Relaxed structures: Fm-3m Au(111) on Pnma YCrO3(100)

11 cells of Au(111) on 2 of YCrO3(100), with [2-31] along [010]; the film is strained by +1.6% and −3.9% in the plane and +1.6% along its normal. The learned potential PET-MAD placed the film on the substrate, for up to three pairs of terminations. DFT then relaxed up to 6 Å on each side of the interface, with the rest of the substrate held and the rest of the film rigid, and the same atoms of each slab alone.

The interface (Au55Cr28O84Y28), relaxed in r2SCAN+rVV10:
195
Lattice="0 7.5238 0 -10.4536 0 0 0 0 44.8" pbc="T T F"
O -6.965 0.15 7.184
O -1.738 0.15 7.184
O -6.965 3.614 7.181
O -1.738 3.614 7.181
O -9.917 1.883 7.789
O -4.69 1.883 7.789
Y -7.721 5.644 7.783
Y -2.494 5.644 7.783
O -5.539 5.644 8.12
O -0.312 5.644 8.12
Cr -5.352 0.126 8.158
Cr -0.125 0.126 8.158
Cr -5.354 3.639 8.155
Cr -0.127 3.639 8.155
Y -7.799 1.884 8.3
Y -2.572 1.884 8.3
O -8.905 4.156 9.135
O -3.678 4.156 9.135
O -8.904 7.13 9.135
O -3.677 7.13 9.135
O -6.226 0.383 9.838
O -0.999 0.383 9.838
O -6.228 3.375 9.835
O -1.001 3.375 9.835
Y -10.317 5.643 10.432
Y -5.09 5.643 10.432
O -8.409 1.882 10.604
O -3.182 1.882 10.604
Cr -7.865 0.023 10.82
Cr -2.638 0.023 10.82
Cr -7.865 3.741 10.82
Cr -2.638 3.741 10.82
O -7.314 5.643 10.958
O -2.087 5.643 10.958
Y -5.329 1.881 11.244
Y -0.102 1.881 11.244
O -9.43 4.178 11.949
O -4.203 4.178 11.949
O -9.429 7.107 11.95
O -4.202 7.107 11.95
O -6.832 0.408 12.516
O -1.606 0.408 12.516
O -6.832 3.354 12.516
O -1.606 3.354 12.516
Y -7.935 5.643 13.235
Y -2.709 5.643 13.235
O -9.897 1.881 13.416
O -4.67 1.881 13.416
Cr -5.227 0 13.612
Cr 0 0 13.612
Cr -5.227 3.762 13.612
Cr 0 3.762 13.612
O -5.784 5.643 13.808
O -0.557 5.643 13.808
Y -7.745 1.881 13.989
Y -2.518 1.881 13.989
O -8.848 4.17 14.708
O -3.621 4.17 14.708
O -8.848 7.116 14.708
O -3.621 7.116 14.708
O -6.235 0.408 15.279
O -1.008 0.408 15.279
O -6.235 3.354 15.279
O -1.008 3.354 15.279
Y -10.358 5.643 15.998
Y -5.132 5.643 15.998
O -8.397 1.881 16.179
O -3.171 1.881 16.179
Cr -7.84 0 16.375
Cr -2.613 0 16.375
Cr -7.84 3.762 16.375
Cr -2.613 3.762 16.375
O -7.283 5.643 16.572
O -2.056 5.643 16.572
Y -5.322 1.881 16.753
Y -0.095 1.881 16.753
O -9.446 4.17 17.471
O -4.219 4.17 17.471
O -9.446 7.116 17.471
O -4.219 7.116 17.471
O -6.832 0.408 18.043
O -1.606 0.408 18.043
O -6.832 3.354 18.043
O -1.606 3.354 18.043
Y -7.935 5.643 18.762
Y -2.709 5.643 18.762
O -9.897 1.881 18.943
O -4.67 1.881 18.943
Cr -5.227 0 19.139
Cr 0 0 19.139
Cr -5.227 3.762 19.139
Cr 0 3.762 19.139
O -5.784 5.643 19.335
O -0.557 5.643 19.335
Y -7.745 1.881 19.516
Y -2.518 1.881 19.516
O -8.848 4.17 20.235
O -3.621 4.17 20.235
O -8.848 7.116 20.235
O -3.621 7.116 20.235
O -6.241 0.405 20.802
O -1.018 0.403 20.795
O -6.244 3.358 20.802
O -1.018 3.358 20.797
Y -10.37 5.64 21.511
Y -5.144 5.644 21.523
O -8.383 1.879 21.74
O -3.16 1.88 21.738
Cr -2.605 0.001 21.907
Cr -7.833 3.762 21.911
Cr -2.609 3.762 21.908
Cr -7.829 7.52 21.912
O -7.3 5.64 22.11
O -2.072 5.644 22.101
Y -5.348 1.886 22.3
Y -0.12 1.874 22.283
O -9.473 4.135 22.955
O -4.246 4.13 22.96
O -9.469 7.14 22.951
O -4.239 7.161 22.956
O -6.792 0.405 23.574
O -1.563 0.404 23.564
O -6.808 3.363 23.58
O -1.581 3.358 23.563
Y -7.843 5.623 24.347
Y -2.614 5.652 24.324
O -10.003 1.872 24.501
O -4.783 1.892 24.536
Cr -10.354 3.813 24.618
Cr -10.34 7.445 24.625
Cr -5.109 7.466 24.637
Cr -5.131 3.84 24.652
O -5.68 5.657 24.801
O -0.465 5.627 24.854
Y -7.872 1.869 24.975
Y -2.641 1.891 24.972
O -8.706 3.934 25.547
O -3.457 4.011 25.545
O -8.685 7.288 25.537
O -3.41 7.335 25.519
Au -6.307 4.002 27.586
Au -10.198 0.567 27.686
Au -1.541 2.635 27.704
Au -5.45 6.739 27.697
Au -7.224 1.325 27.832
Au -4.47 1.916 27.841
Au -9.192 3.325 27.792
Au -3.499 4.649 27.783
Au -0.655 5.365 27.752
Au -8.221 6.095 27.823
Au -2.534 7.424 27.753
Au -3.804 6.342 30.133
Au -8.56 0.225 30.183
Au -2.842 1.582 30.187
Au -10.425 2.275 30.183
Au -7.59 2.962 30.199
Au -4.758 3.627 30.196
Au -1.897 4.302 30.183
Au -9.507 5.016 30.183
Au -6.647 5.666 30.168
Au -0.958 7.057 30.172
Au -5.69 0.86 30.256
Au -4.094 0.531 32.572
Au -1.243 1.215 32.572
Au -8.846 1.899 32.572
Au -5.995 2.583 32.572
Au -3.144 3.267 32.572
Au -0.293 3.951 32.572
Au -7.895 4.635 32.572
Au -5.044 5.319 32.572
Au -2.193 6.003 32.572
Au -9.796 6.687 32.572
Au -6.945 7.371 32.572
Au -2.506 0.076 34.983
Au -10.109 0.76 34.983
Au -7.258 1.444 34.983
Au -4.407 2.128 34.983
Au -1.556 2.812 34.983
Au -9.159 3.496 34.983
Au -6.308 4.18 34.983
Au -3.457 4.864 34.983
Au -0.606 5.548 34.983
Au -8.208 6.232 34.983
Au -5.357 6.916 34.983
Au -8.518 0.314 37.458
Au -5.667 0.998 37.458
Au -2.816 1.681 37.458
Au -10.419 2.365 37.458
Au -7.568 3.05 37.458
Au -4.717 3.733 37.458
Au -1.866 4.418 37.458
Au -9.468 5.101 37.458
Au -6.617 5.785 37.458
Au -3.766 6.469 37.458
Au -0.915 7.153 37.458

The strained slab of Fm-3m Au(111) alone (Au55), relaxed in r2SCAN+rVV10:
55
Lattice="0 7.5238 0 -10.4536 0 0 0 0 23.04" pbc="T T F"
Au -10.163 0.612 6.646
Au -7.313 1.298 6.636
Au -4.457 1.983 6.636
Au -1.607 2.667 6.635
Au -9.211 3.35 6.633
Au -6.361 4.033 6.636
Au -3.508 4.72 6.636
Au -0.658 5.402 6.635
Au -8.261 6.085 6.634
Au -5.41 6.771 6.639
Au -2.558 7.454 6.634
Au -8.551 0.192 9.11
Au -5.701 0.877 9.109
Au -2.849 1.56 9.108
Au -10.451 2.245 9.111
Au -7.602 2.929 9.11
Au -4.751 3.614 9.108
Au -1.9 4.295 9.11
Au -9.502 4.979 9.108
Au -6.652 5.664 9.109
Au -3.8 6.349 9.108
Au -0.949 7.032 9.111
Au -4.102 0.447 11.521
Au -1.251 1.131 11.521
Au -8.853 1.815 11.521
Au -6.002 2.499 11.521
Au -3.151 3.183 11.521
Au -0.3 3.867 11.521
Au -7.903 4.551 11.521
Au -5.052 5.235 11.521
Au -2.201 5.919 11.521
Au -9.804 6.603 11.521
Au -6.953 7.287 11.521
Au -10.117 0.676 13.933
Au -7.266 1.36 13.933
Au -4.415 2.044 13.933
Au -1.564 2.728 13.933
Au -9.166 3.412 13.933
Au -6.315 4.096 13.933
Au -3.464 4.78 13.933
Au -0.613 5.464 13.933
Au -8.216 6.148 13.933
Au -5.365 6.832 13.933
Au -2.514 7.516 13.933
Au -8.526 0.23 16.407
Au -5.675 0.914 16.407
Au -2.824 1.598 16.407
Au -10.426 2.282 16.407
Au -7.575 2.966 16.407
Au -4.724 3.65 16.407
Au -1.873 4.334 16.407
Au -9.476 5.018 16.407
Au -6.625 5.701 16.407
Au -3.774 6.385 16.407
Au -0.923 7.069 16.407
